Relaxed point defects in Zn2CdS3 (Cmc21)

Each is one defect in a periodic cell, named by the atoms that it adds and removes. Nearby atoms may have rearranged, and its site needn't be the most stable one. Unless it was free, the lattice is the bulk crystal's, which may come from another functional.

Cd in place of one S atom (Cd13S35Zn24, charge +3, atomic moments summing to 0.5 μB), relaxed in r2SCAN:
72
Lattice="-11.7706 0 0 -5.8853 -10.1992 0 0 0 12.7923" pbc="T T T"
Cd -11.784 -8.986 0
S -11.772 -4.761 0.693
S -5.883 -1.272 0.658
S -13.893 -7.837 0.874
S -9.665 -7.839 0.871
S -8.047 -4.431 0.876
S -3.746 -4.446 0.873
S -9.756 -1.077 0.875
S -2.024 -1.075 0.866
Cd -5.897 -9.554 1.575
Zn -13.745 -7.902 3.222
Zn -9.783 -7.901 3.219
Cd -11.76 -4.61 3.239
Zn -7.92 -4.502 3.216
Zn -3.849 -4.504 3.218
Cd -5.868 -1.166 3.213
Zn -9.719 -1.181 3.292
Zn -2.033 -1.181 3.291
S -11.766 -8.917 3.845
S -11.765 -2.119 3.828
S -5.889 -5.391 3.893
S -7.985 -9.164 4.036
Cd -5.859 -7.817 3.97
S -15.529 -9.178 4.056
S -13.874 -5.754 4.056
S -9.66 -5.759 4.06
S -7.938 -2.352 4.07
S -3.811 -2.357 4.071
Zn -7.92 -9.104 6.439
Cd -11.784 -9.037 6.392
Zn -13.781 -5.696 6.394
Zn -9.776 -5.7 6.398
Zn -7.882 -2.276 6.411
Zn -3.895 -2.283 6.412
Cd -11.783 -2.248 6.399
Zn -15.627 -9.108 6.459
Cd -5.904 -5.495 6.488
S -5.887 -8.046 6.999
S -11.774 -4.702 7.013
S -5.883 -1.286 7.053
S -13.86 -7.855 7.24
S -9.69 -7.864 7.234
S -9.692 -1.072 7.232
S -2.09 -1.062 7.228
S -8.028 -4.428 7.265
S -3.765 -4.441 7.261
Zn -9.794 -7.899 9.548
Cd -11.761 -4.614 9.534
Zn -9.766 -1.152 9.543
Zn -1.993 -1.146 9.541
Zn -13.736 -7.896 9.553
Cd -5.871 -7.95 9.57
Zn -7.913 -4.501 9.578
Zn -3.851 -4.503 9.574
Cd -5.869 -1.165 9.575
S -5.886 -5.509 10.236
S -11.769 -2.139 10.187
S -11.769 -8.911 10.264
S -15.562 -9.159 10.386
S -7.968 -9.151 10.385
S -9.673 -5.754 10.431
S -13.861 -5.749 10.433
S -7.974 -2.333 10.449
S -3.781 -2.341 10.449
Zn -15.193 -9.301 12.587
Zn -8.357 -9.293 12.583
Zn -13.763 -5.696 12.73
Zn -9.79 -5.694 12.727
Cd -5.9 -5.133 12.673
Cd -11.783 -2.416 12.651
Zn -3.926 -2.32 12.748
Zn -7.853 -2.306 12.75

Cd in place of one S atom (Cd13S35Zn24, charge -1, atomic moments summing to 0.5 μB), loosely relaxed in r2SCAN:
72
Lattice="-11.7706 0 0 -5.8853 -10.1992 0 0 0 12.7923" pbc="T T T"
Cd -11.817 -8.981 0.005
Zn -3.872 -2.317 0
Cd -5.994 -5.734 0.414
Cd -5.888 -8.422 0.552
S -11.791 -4.696 0.617
S -5.855 -1.272 0.635
S -13.93 -7.877 0.841
S -9.679 -7.873 0.844
S -2.089 -1.018 0.844
S -3.789 -4.446 0.888
S -9.578 -1.198 0.879
S -8.079 -4.414 0.953
Cd -5.844 -7.556 3.059
Zn -13.829 -7.899 3.211
Zn -9.71 -7.907 3.223
Cd -11.749 -4.545 3.157
Zn -3.862 -4.419 3.23
Cd -5.876 -1.158 3.188
Zn -9.772 -0.977 3.216
Zn -1.96 -0.966 3.22
Zn -7.896 -4.419 3.285
S -11.772 -8.875 3.79
S -11.76 -2.075 3.793
S -13.85 -5.698 4.032
S -3.746 -2.239 4.041
S -15.627 -9.043 4.109
S -7.877 -9.021 4.081
S -9.681 -5.715 4.053
S -5.873 -5.223 4.115
S -7.995 -2.234 4.079
Cd -11.794 -9.041 6.324
Cd -11.775 -2.234 6.33
Zn -15.744 -9.036 6.44
Zn -7.795 -9.033 6.426
Zn -13.776 -5.661 6.372
Zn -9.769 -5.67 6.392
Zn -7.872 -2.303 6.407
Zn -3.904 -2.306 6.375
Cd -5.894 -5.748 6.609
S -11.768 -4.673 7.051
S -5.878 -1.28 7.061
S -9.706 -7.855 7.159
S -13.847 -7.833 7.181
S -9.688 -1.077 7.182
S -2.091 -1.073 7.16
S -7.991 -4.455 7.293
S -3.784 -4.455 7.279
S -5.883 -8.129 7.369
Zn -13.704 -7.888 9.489
Zn -9.847 -7.879 9.461
Zn -9.741 -1.202 9.488
Zn -2.016 -1.233 9.464
Cd -11.751 -4.581 9.597
Zn -7.818 -4.574 9.626
Zn -3.924 -4.574 9.617
Cd -5.858 -1.189 9.607
S -8.175 -9.265 10.206
S -11.768 -8.917 10.243
S -11.767 -2.117 10.234
S -15.364 -9.26 10.295
S -13.852 -5.762 10.436
S -9.666 -5.771 10.443
S -5.871 -5.501 10.447
S -7.955 -2.385 10.429
Cd -5.883 -8.072 10.476
S -3.78 -2.396 10.452
Zn -8.249 -9.248 12.461
Zn -15.431 -9.379 12.589
Zn -13.807 -5.706 12.776
Zn -9.768 -5.697 12.782
Zn -7.809 -2.361 12.755
Cd -11.746 -2.192 12.787

Cd in place of one S atom (Cd13S35Zn24, charge -3, atomic moments summing to 0.5 μB), loosely relaxed in r2SCAN:
72
Lattice="-11.7706 0 0 -5.8853 -10.1992 0 0 0 12.7923" pbc="T T T"
Zn -13.701 -5.661 0.023
Zn -9.843 -5.645 0.026
Cd -5.93 -6.016 0.234
S -11.779 -4.49 0.501
S -5.881 -1.354 0.599
Cd -5.884 -8.607 0.715
S -13.783 -7.852 0.854
S -9.782 -7.839 0.858
S -7.942 -4.573 0.906
S -3.846 -4.618 0.907
S -9.435 -1.234 0.919
S -2.363 -1.222 0.922
Cd -11.756 -4.484 2.997
Cd -5.875 -7.685 3.15
Cd -5.875 -1.204 3.139
Zn -13.779 -7.918 3.202
Zn -9.755 -7.92 3.204
Zn -9.752 -1.018 3.204
Zn -2.011 -1.021 3.205
Zn -7.836 -4.526 3.25
Zn -3.927 -4.538 3.253
S -11.771 -8.944 3.833
S -11.772 -2.059 3.831
S -13.797 -5.711 4.001
S -9.732 -5.716 4.003
S -7.977 -2.316 4.03
S -3.783 -2.328 4.027
S -15.54 -9.096 4.12
S -7.994 -9.096 4.115
S -5.888 -5.351 4.217
Zn -13.712 -5.664 6.332
Zn -9.832 -5.671 6.334
Zn -7.89 -2.299 6.336
Zn -3.895 -2.303 6.335
Zn -15.72 -9.054 6.425
Cd -11.782 -9.06 6.37
Zn -7.832 -9.054 6.422
Cd -11.786 -2.203 6.366
Cd -5.899 -5.751 6.867
S -11.768 -4.647 7.102
S -5.887 -1.315 7.059
S -13.837 -7.826 7.194
S -9.712 -7.837 7.201
S -8.096 -4.423 7.193
S -3.685 -4.429 7.185
S -9.662 -1.075 7.205
S -2.128 -1.068 7.207
S -5.887 -8.222 7.277
Zn -13.72 -7.883 9.515
Zn -9.786 -7.887 9.525
Zn -7.917 -4.496 9.538
Zn -3.819 -4.49 9.529
Zn -9.755 -1.112 9.523
Zn -2.004 -1.1 9.529
Cd -5.87 -1.224 9.61
S -5.868 -5.461 9.71
Cd -11.75 -4.531 9.69
S -11.759 -8.932 10.208
S -11.77 -2.051 10.244
S -15.4 -9.186 10.344
S -8.103 -9.174 10.372
S -13.849 -5.747 10.448
S -7.982 -2.37 10.441
S -3.768 -2.373 10.45
S -9.664 -5.75 10.454
Cd -5.847 -7.78 10.815
Cd -11.78 -1.034 12.61
Zn -15.34 -9.311 12.682
Zn -8.231 -9.303 12.708
Cd -11.784 -9.079 12.751
Zn -7.808 -2.488 12.782
Zn -3.973 -2.524 12.79

Zn in place of one S atom (Cd12S35Zn25, charge +2), relaxed in r2SCAN:
72
Lattice="-11.7706 0 0 -5.8853 -10.1992 0 0 0 12.7923" pbc="T T T"
Cd -11.786 -9.019 0.024
Zn -7.885 -2.29 0.006
Zn -3.877 -2.294 0.01
Zn -5.898 -8.147 0.615
S -11.769 -4.7 0.682
S -5.876 -1.291 0.671
S -13.875 -7.816 0.88
S -9.685 -7.823 0.878
S -8.033 -4.453 0.885
S -3.751 -4.46 0.88
S -9.699 -1.072 0.875
S -2.054 -1.066 0.868
Zn -13.737 -7.896 3.235
Zn -9.791 -7.896 3.232
Cd -11.76 -4.578 3.234
Zn -7.911 -4.498 3.227
Zn -3.85 -4.494 3.23
Cd -5.87 -1.186 3.222
Zn -9.763 -1.141 3.226
Zn -1.991 -1.134 3.224
Cd -5.87 -7.943 3.671
S -5.883 -5.474 3.842
S -11.767 -8.926 3.86
S -11.767 -2.115 3.855
S -15.521 -9.166 4.048
S -8.004 -9.156 4.047
S -13.862 -5.742 4.067
S -9.671 -5.747 4.069
S -7.968 -2.339 4.068
S -3.783 -2.34 4.07
Zn -15.63 -9.103 6.417
Zn -7.918 -9.102 6.417
Cd -11.786 -9.032 6.407
Zn -13.777 -5.689 6.408
Zn -9.779 -5.693 6.409
Cd -5.904 -5.572 6.427
Zn -7.89 -2.282 6.409
Zn -3.889 -2.288 6.412
Cd -11.783 -2.231 6.403
S -5.885 -8.077 7.013
S -11.774 -4.688 7.045
S -5.885 -1.288 7.056
S -13.866 -7.853 7.258
S -9.69 -7.862 7.252
S -3.792 -4.457 7.258
S -7.999 -4.445 7.263
S -9.686 -1.062 7.253
S -2.095 -1.057 7.256
Cd -5.875 -7.962 9.549
Zn -13.739 -7.896 9.576
Zn -9.798 -7.898 9.57
Cd -11.759 -4.58 9.571
Zn -7.901 -4.494 9.586
Zn -3.86 -4.497 9.58
Zn -9.764 -1.151 9.573
Cd -5.869 -1.177 9.585
Zn -2 -1.148 9.576
S -11.77 -2.119 10.24
S -11.773 -8.919 10.281
S -5.885 -5.522 10.252
S -15.566 -9.15 10.425
S -7.973 -9.142 10.423
S -13.86 -5.74 10.434
S -9.672 -5.747 10.433
S -7.968 -2.337 10.473
S -3.788 -2.348 10.476
Zn -15.253 -9.281 12.659
Zn -8.29 -9.273 12.659
Zn -13.747 -5.668 12.735
Zn -9.798 -5.672 12.735
Cd -5.892 -5.245 12.72
Cd -11.766 -2.273 12.748

Zn in place of one S atom (Cd12S35Zn25, charge +4), relaxed in r2SCAN:
72
Lattice="-11.7706 0 0 -5.8853 -10.1992 0 0 0 12.7923" pbc="T T T"
Cd -11.786 -8.969 -0.001
S -11.768 -4.718 0.726
S -5.883 -1.263 0.653
S -13.893 -7.812 0.88
S -9.666 -7.823 0.874
S -8.041 -4.444 0.88
S -3.744 -4.45 0.874
S -9.72 -1.033 0.901
S -2.026 -1.033 0.872
Zn -11.763 -1.214 1.804
Zn -13.726 -7.861 3.22
Zn -9.815 -7.869 3.217
Zn -7.898 -4.519 3.209
Zn -3.864 -4.523 3.208
Cd -5.861 -1.127 3.198
Cd -11.76 -4.597 3.297
Zn -9.553 -1.058 3.433
Zn -2.153 -1.076 3.495
S -11.773 -8.897 3.852
Cd -5.87 -7.891 3.876
S -5.885 -5.449 3.852
S -11.755 -2.057 3.893
S -9.66 -5.729 4.046
S -15.503 -9.096 4.085
S -8.022 -9.088 4.071
S -13.87 -5.721 4.052
S -7.881 -2.376 4.08
S -3.856 -2.382 4.078
Cd -11.792 -9 6.398
Zn -13.804 -5.658 6.386
Zn -9.753 -5.659 6.378
Cd -5.902 -5.508 6.448
Zn -7.843 -2.268 6.415
Zn -3.938 -2.273 6.415
Zn -15.613 -9.041 6.464
Zn -7.944 -9.027 6.452
Cd -11.784 -2.17 6.644
S -11.774 -4.652 6.916
S -5.889 -8.034 7.005
S -5.886 -1.243 7.075
S -9.716 -7.803 7.238
S -9.636 -1.019 7.213
S -2.149 -1.004 7.205
S -13.85 -7.799 7.252
S -8.008 -4.409 7.253
S -3.783 -4.418 7.253
Cd -11.756 -4.658 9.424
Zn -9.808 -7.852 9.545
Zn -9.691 -1.069 9.529
Zn -2.063 -1.055 9.521
Zn -13.733 -7.854 9.559
Cd -5.871 -7.911 9.554
Zn -7.908 -4.477 9.559
Zn -3.853 -4.488 9.56
Cd -5.864 -1.133 9.597
S -11.77 -2.089 9.942
S -5.887 -5.478 10.229
S -11.771 -8.876 10.271
S -15.564 -9.106 10.405
S -7.975 -9.09 10.395
S -13.843 -5.701 10.438
S -9.683 -5.707 10.432
S -7.974 -2.313 10.456
S -3.769 -2.325 10.455
Cd -11.874 -2.624 12.262
Zn -15.199 -9.264 12.598
Zn -8.346 -9.258 12.587
Zn -13.763 -5.689 12.733
Zn -9.785 -5.687 12.727
Cd -5.896 -5.111 12.657
Zn -7.837 -2.344 12.749
Zn -3.945 -2.347 12.748

Zn in place of one S atom (Cd12S35Zn25, charge -2), relaxed in r2SCAN:
72
Lattice="-11.7706 0 0 -5.8853 -10.1992 0 0 0 12.7923" pbc="T T T"
Cd -11.914 -9.059 0.01
Zn -13.879 -5.666 0.049
Zn -9.913 -5.618 0.06
Zn -3.764 -2.334 0.081
Cd -11.737 -1.944 0.056
Cd -6.46 -6.473 0.32
S -11.884 -4.531 0.61
Zn -5.94 -8.97 0.672
S -5.787 -1.31 0.657
S -3.936 -4.509 0.83
S -13.955 -7.869 0.862
S -9.912 -7.805 0.867
S -8.02 -4.547 0.911
S -9.406 -1.32 0.91
S -2.108 -0.821 0.863
Cd -5.755 -7.706 2.911
Cd -11.761 -4.526 3.144
Zn -3.869 -4.474 3.133
Zn -13.796 -7.917 3.203
Zn -9.735 -7.91 3.215
Zn -7.844 -4.499 3.23
Cd -5.845 -1.199 3.198
Zn -9.705 -1.05 3.208
Zn -1.969 -0.969 3.198
S -11.767 -8.92 3.836
S -11.746 -2.06 3.823
S -13.844 -5.715 4.045
S -5.842 -5.347 4.043
S -3.716 -2.306 4.039
S -15.545 -9.124 4.121
S -7.913 -9.031 4.096
S -9.688 -5.709 4.055
S -7.946 -2.326 4.096
Zn -15.647 -9.104 6.418
Cd -11.802 -9.062 6.361
Zn -7.873 -9.07 6.41
Zn -13.777 -5.672 6.383
Zn -9.778 -5.664 6.388
Zn -7.845 -2.339 6.418
Zn -3.864 -2.329 6.367
Cd -11.745 -2.223 6.353
Cd -5.876 -5.681 6.522
S -11.772 -4.671 7.08
S -5.847 -1.314 7.081
S -5.862 -8.131 7.18
S -13.846 -7.841 7.238
S -9.724 -7.844 7.196
S -2.075 -1.083 7.205
S -7.98 -4.487 7.33
S -3.776 -4.465 7.323
S -9.642 -1.099 7.26
Zn -9.856 -7.886 9.514
Zn -2.001 -1.207 9.533
Zn -13.746 -7.92 9.566
Cd -11.765 -4.563 9.641
Zn -9.712 -1.165 9.593
Cd -5.81 -1.224 9.637
Zn -7.809 -4.612 9.682
Zn -3.92 -4.595 9.687
Cd -5.879 -8.038 9.783
S -8.119 -9.213 10.211
S -11.785 -8.953 10.249
S -11.747 -2.103 10.272
S -15.46 -9.209 10.406
S -13.838 -5.777 10.474
S -9.695 -5.766 10.485
S -5.867 -5.591 10.454
S -7.912 -2.405 10.457
S -3.741 -2.41 10.496
Zn -8.062 -8.602 12.446
Zn -15.569 -9.398 12.765
Zn -7.672 -2.483 12.786

Zn in place of one S atom (Cd12S35Zn25, charge -4), relaxed in r2SCAN:
72
Lattice="-11.7706 0 0 -5.8853 -10.1992 0 0 0 12.7923" pbc="T T T"
Zn -15.454 -9.035 0.044
Zn -13.684 -5.646 0.031
Zn -9.862 -5.648 0.032
Zn -7.886 -2.477 0.001
Zn -3.958 -2.53 0.009
Zn -8.066 -9.105 0.053
Cd -5.971 -6.093 0.185
S -11.775 -4.439 0.488
Zn -5.873 -8.549 0.575
S -5.908 -1.393 0.587
S -13.647 -7.808 0.886
S -9.841 -7.816 0.882
S -7.956 -4.579 0.89
S -3.859 -4.644 0.882
S -9.462 -1.153 0.897
S -2.419 -1.176 0.945
Cd -5.855 -7.849 2.918
Cd -11.753 -4.481 2.977
Cd -5.873 -1.221 3.118
Zn -13.755 -7.925 3.209
Zn -9.751 -7.931 3.206
Zn -3.918 -4.563 3.212
Zn -7.848 -4.545 3.217
Zn -9.75 -1.031 3.164
Zn -2.037 -1.045 3.199
S -11.777 -2.063 3.836
S -11.759 -8.973 3.858
S -13.787 -5.709 4.012
S -9.74 -5.717 4.009
S -3.804 -2.37 4.049
S -7.976 -2.343 4.028
S -15.524 -9.113 4.124
S -7.983 -9.111 4.119
S -5.888 -5.474 4.073
Zn -13.712 -5.654 6.338
Zn -9.827 -5.658 6.336
Zn -7.892 -2.312 6.339
Zn -15.725 -9.051 6.426
Cd -11.774 -9.068 6.386
Zn -7.82 -9.048 6.424
Zn -3.914 -2.319 6.356
Cd -11.792 -2.207 6.361
Cd -5.901 -5.777 6.644
S -11.766 -4.641 7.129
S -5.898 -1.322 7.082
S -13.832 -7.821 7.18
S -9.707 -7.826 7.19
S -8.037 -4.457 7.201
S -3.742 -4.469 7.194
S -9.668 -1.086 7.203
S -2.132 -1.074 7.202
S -5.882 -8.185 7.305
Zn -13.715 -7.884 9.502
Zn -9.77 -7.886 9.519
Zn -3.862 -4.516 9.54
Zn -9.748 -1.107 9.536
Zn -2.014 -1.081 9.535
Zn -7.877 -4.542 9.552
Cd -5.879 -1.238 9.649
Cd -11.756 -4.475 9.74
S -5.863 -5.449 10.018
S -11.745 -8.933 10.179
S -11.776 -2.004 10.287
S -15.319 -9.217 10.365
S -8.133 -9.179 10.375
S -13.845 -5.742 10.439
S -9.681 -5.743 10.445
S -7.998 -2.399 10.434
S -3.761 -2.385 10.445
Cd -5.805 -7.939 10.815
Cd -11.825 -0.84 12.65
Cd -11.752 -9.135 12.718

Zn in place of one S atom (Cd12S35Zn25, charge +1, atomic moments summing to 0.5 μB), relaxed in r2SCAN:
72
Lattice="-11.7706 0 0 -5.8853 -10.1992 0 0 0 12.7923" pbc="T T T"
Zn -15.405 -9.264 0.024
Cd -11.802 -8.997 0.021
Zn -3.891 -2.305 0.005
Zn -5.857 -8.036 0.684
S -11.794 -4.694 0.665
S -5.87 -1.261 0.66
S -13.885 -7.809 0.889
S -9.692 -7.807 0.876
S -3.841 -4.462 0.852
S -8.023 -4.423 0.882
S -9.661 -1.139 0.891
S -2.074 -1.047 0.859
Zn -13.732 -7.903 3.235
Zn -9.754 -7.9 3.232
Cd -11.761 -4.572 3.215
Zn -7.878 -4.53 3.213
Zn -3.882 -4.531 3.196
Zn -9.738 -1.153 3.231
Cd -5.869 -1.183 3.211
Zn -1.999 -1.119 3.216
Cd -5.79 -8.096 3.406
S -5.88 -5.589 3.813
S -11.743 -8.92 3.863
S -11.766 -2.106 3.861
S -3.783 -2.364 4.047
S -15.45 -9.21 4.126
S -7.979 -9.154 4.063
S -13.86 -5.744 4.064
S -9.676 -5.744 4.064
S -7.947 -2.368 4.075
Zn -7.905 -9.095 6.415
Cd -11.79 -9.023 6.412
Zn -13.778 -5.688 6.404
Zn -9.784 -5.693 6.402
Cd -5.9 -5.622 6.386
Zn -7.883 -2.281 6.41
Zn -3.883 -2.286 6.385
Cd -11.778 -2.223 6.409
Zn -15.637 -9.104 6.464
S -5.886 -8.093 7.056
S -11.774 -4.686 7.054
S -5.876 -1.283 7.055
S -7.991 -4.454 7.22
S -3.799 -4.455 7.22
S -9.686 -7.86 7.261
S -13.866 -7.846 7.285
S -9.678 -1.07 7.283
S -2.097 -1.055 7.258
Zn -7.906 -4.472 9.541
Zn -3.858 -4.474 9.545
Zn -13.775 -7.893 9.613
Zn -9.79 -7.886 9.586
Cd -5.858 -7.898 9.595
Cd -11.763 -4.571 9.587
Cd -5.864 -1.167 9.59
Zn -9.764 -1.102 9.609
Zn -1.991 -1.119 9.585
S -5.886 -5.438 10.157
S -11.78 -8.903 10.277
S -11.766 -2.105 10.254
S -7.96 -9.119 10.426
S -13.873 -5.723 10.441
S -9.665 -5.727 10.436
S -15.589 -9.127 10.522
S -7.969 -2.321 10.45
S -3.776 -2.329 10.462
Zn -8.248 -9.223 12.668
Cd -5.981 -5.555 12.687
Zn -13.813 -5.64 12.763
Zn -9.78 -5.635 12.758
Zn -7.848 -2.303 12.777
Cd -11.771 -2.249 12.775

Zn in place of one S atom (Cd12S35Zn25, charge +3, atomic moments summing to 0.5 μB), relaxed in r2SCAN:
72
Lattice="-11.7706 0 0 -5.8853 -10.1992 0 0 0 12.7923" pbc="T T T"
Cd -11.787 -8.952 0.018
S -11.77 -4.722 0.685
S -5.882 -1.254 0.657
S -13.899 -7.804 0.892
S -9.663 -7.807 0.886
S -8.043 -4.425 0.884
S -3.745 -4.438 0.879
S -9.757 -1.048 0.898
S -2.017 -1.041 0.89
Zn -11.77 -0.141 1.92
Zn -13.728 -7.868 3.245
Zn -9.803 -7.879 3.238
Zn -7.883 -4.564 3.221
Zn -3.88 -4.566 3.22
Cd -11.754 -4.523 3.225
Cd -5.869 -1.151 3.213
Cd -5.871 -8.028 3.381
Zn -9.574 -1.114 3.366
Zn -2.181 -1.116 3.369
S -5.885 -5.588 3.803
S -11.77 -1.979 3.768
S -11.77 -8.913 3.856
S -15.479 -9.138 4.117
S -8.047 -9.133 4.114
S -13.836 -5.712 4.055
S -9.691 -5.726 4.056
S -7.888 -2.411 4.084
S -3.864 -2.416 4.087
Cd -11.786 -9.014 6.406
Zn -13.778 -5.657 6.397
Zn -9.774 -5.662 6.399
Cd -5.899 -5.631 6.389
Zn -7.848 -2.299 6.427
Zn -3.928 -2.3 6.432
Cd -11.783 -2.167 6.406
Zn -15.632 -9.073 6.477
Zn -7.92 -9.066 6.475
S -11.772 -4.631 6.978
S -5.886 -8.09 7.066
S -5.885 -1.261 7.078
S -13.852 -7.817 7.246
S -9.706 -7.824 7.244
S -7.97 -4.458 7.239
S -3.814 -4.465 7.237
S -9.656 -1.064 7.219
S -2.124 -1.054 7.221
Cd -11.76 -4.582 9.502
Zn -3.859 -4.503 9.55
Zn -9.744 -1.112 9.532
Zn -2.016 -1.105 9.535
Zn -13.733 -7.875 9.553
Zn -9.802 -7.88 9.551
Cd -5.872 -7.949 9.593
Zn -7.904 -4.5 9.552
Cd -5.87 -1.146 9.599
S -11.769 -2.094 10.144
S -5.886 -5.501 10.238
S -11.772 -8.893 10.283
S -15.549 -9.137 10.414
S -7.983 -9.127 10.413
S -13.851 -5.721 10.425
S -9.681 -5.728 10.422
S -7.979 -2.329 10.446
S -3.776 -2.337 10.448
Zn -15.183 -9.285 12.612
Zn -8.367 -9.276 12.609
Cd -11.788 -2.407 12.583
Zn -13.761 -5.673 12.723
Zn -9.788 -5.67 12.719
Cd -5.898 -5.109 12.666
Zn -7.844 -2.316 12.745
Zn -3.931 -2.324 12.746

Zn in place of one S atom (Cd12S35Zn25, charge -1, atomic moments summing to 0.5 μB), relaxed in r2SCAN:
72
Lattice="-11.7706 0 0 -5.8853 -10.1992 0 0 0 12.7923" pbc="T T T"
Zn -15.548 -9.286 0.043
Zn -13.885 -5.639 0.021
Zn -7.705 -2.455 0.009
Zn -3.79 -2.314 0.039
Cd -11.73 -2.053 0.049
Zn -9.899 -5.595 0.055
S -11.881 -4.558 0.647
S -5.794 -1.301 0.673
Zn -5.949 -8.873 0.833
S -3.936 -4.491 0.819
S -2.034 -0.765 0.821
S -13.921 -7.831 0.878
S -9.944 -7.777 0.89
S -7.986 -4.555 0.892
S -9.457 -1.252 0.894
Zn -3.866 -4.511 3.126
Cd -5.761 -7.981 3.192
Zn -13.757 -7.912 3.213
Zn -9.773 -7.901 3.231
Zn -7.842 -4.556 3.216
Cd -11.766 -4.533 3.19
Cd -5.843 -1.201 3.219
Zn -9.686 -1.111 3.21
Zn -1.964 -0.998 3.172
S -11.745 -2.059 3.836
S -11.763 -8.934 3.871
S -5.842 -5.514 3.92
S -3.716 -2.338 4.017
S -7.99 -9.083 4.113
S -13.847 -5.732 4.062
S -9.691 -5.722 4.069
S -7.924 -2.384 4.087
S -15.443 -9.195 4.163
Zn -7.906 -9.09 6.423
Cd -11.804 -9.044 6.402
Zn -13.779 -5.671 6.401
Zn -9.787 -5.667 6.401
Cd -5.878 -5.664 6.44
Zn -7.85 -2.322 6.413
Zn -3.861 -2.309 6.35
Cd -11.752 -2.207 6.374
Zn -15.618 -9.116 6.462
S -5.869 -8.13 7.095
S -11.775 -4.66 7.077
S -5.847 -1.305 7.065
S -9.714 -7.843 7.225
S -2.083 -1.077 7.231
S -13.851 -7.831 7.284
S -7.972 -4.483 7.277
S -3.794 -4.456 7.28
S -9.642 -1.101 7.282
Zn -9.816 -7.882 9.541
Cd -5.854 -8.018 9.647
Zn -13.757 -7.913 9.611
Cd -11.757 -4.552 9.628
Zn -7.844 -4.566 9.614
Zn -3.89 -4.549 9.633
Cd -5.823 -1.212 9.613
Zn -1.99 -1.162 9.559
Zn -9.709 -1.148 9.616
S -11.771 -8.942 10.249
S -8.052 -9.171 10.306
S -5.872 -5.562 10.315
S -11.745 -2.092 10.279
S -15.504 -9.187 10.46
S -13.843 -5.748 10.46
S -9.682 -5.748 10.485
S -7.915 -2.391 10.466
S -3.741 -2.377 10.476
Zn -8.13 -8.647 12.569
Cd -6.531 -6.444 12.731
Cd -11.915 -9.07 12.789

Zn in place of one S atom (Cd12S35Zn25, charge -3, atomic moments summing to 0.6 μB), relaxed in r2SCAN:
72
Lattice="-11.7706 0 0 -5.8853 -10.1992 0 0 0 12.7923" pbc="T T T"
Zn -13.721 -5.674 0.021
Zn -9.854 -5.643 0.022
Cd -5.945 -6.001 0.087
Zn -5.889 -8.48 0.519
S -11.797 -4.515 0.512
S -5.869 -1.362 0.601
S -13.816 -7.856 0.868
S -9.789 -7.829 0.869
S -7.948 -4.578 0.884
S -3.855 -4.604 0.878
S -9.439 -1.225 0.937
S -2.33 -1.158 0.936
Cd -5.859 -7.901 2.916
Cd -11.755 -4.5 2.999
Cd -5.87 -1.218 3.141
Zn -13.787 -7.927 3.211
Zn -9.747 -7.925 3.211
Zn -3.914 -4.554 3.215
Zn -7.841 -4.549 3.216
Zn -9.727 -1.049 3.215
Zn -2.005 -1.042 3.218
S -11.769 -8.954 3.836
S -11.76 -2.078 3.842
S -13.799 -5.719 4.01
S -9.727 -5.72 4.014
S -5.881 -5.503 4.03
S -3.785 -2.358 4.042
S -15.545 -9.12 4.132
S -7.978 -9.107 4.122
S -7.955 -2.356 4.061
Zn -13.726 -5.659 6.341
Zn -9.823 -5.662 6.346
Cd -11.784 -9.053 6.371
Zn -15.732 -9.04 6.441
Zn -7.815 -9.042 6.437
Zn -7.87 -2.307 6.378
Zn -3.9 -2.312 6.359
Cd -11.78 -2.215 6.37
Cd -5.897 -5.776 6.578
S -11.771 -4.651 7.131
S -5.877 -1.303 7.084
S -13.838 -7.823 7.204
S -9.71 -7.833 7.203
S -8.018 -4.467 7.206
S -3.76 -4.47 7.2
S -9.662 -1.074 7.213
S -2.118 -1.069 7.211
S -5.885 -8.16 7.341
Zn -13.714 -7.871 9.527
Zn -9.812 -7.873 9.529
Zn -7.89 -4.504 9.54
Zn -3.864 -4.502 9.537
Zn -9.76 -1.107 9.537
Zn -1.997 -1.103 9.536
Cd -5.866 -1.217 9.645
Cd -11.757 -4.487 9.737
S -5.877 -5.364 10.123
S -11.766 -8.925 10.228
S -11.769 -2.013 10.303
S -15.369 -9.192 10.37
S -8.153 -9.185 10.377
S -13.856 -5.733 10.439
S -9.669 -5.737 10.444
S -7.993 -2.362 10.438
S -3.75 -2.368 10.443
Cd -5.866 -7.906 10.706
Cd -11.768 -0.84 12.64
Zn -8.154 -9.201 12.747
Zn -15.444 -9.268 12.754
Cd -11.801 -9.078 12.778
Zn -7.815 -2.479 12.778
Zn -3.92 -2.488 12.788
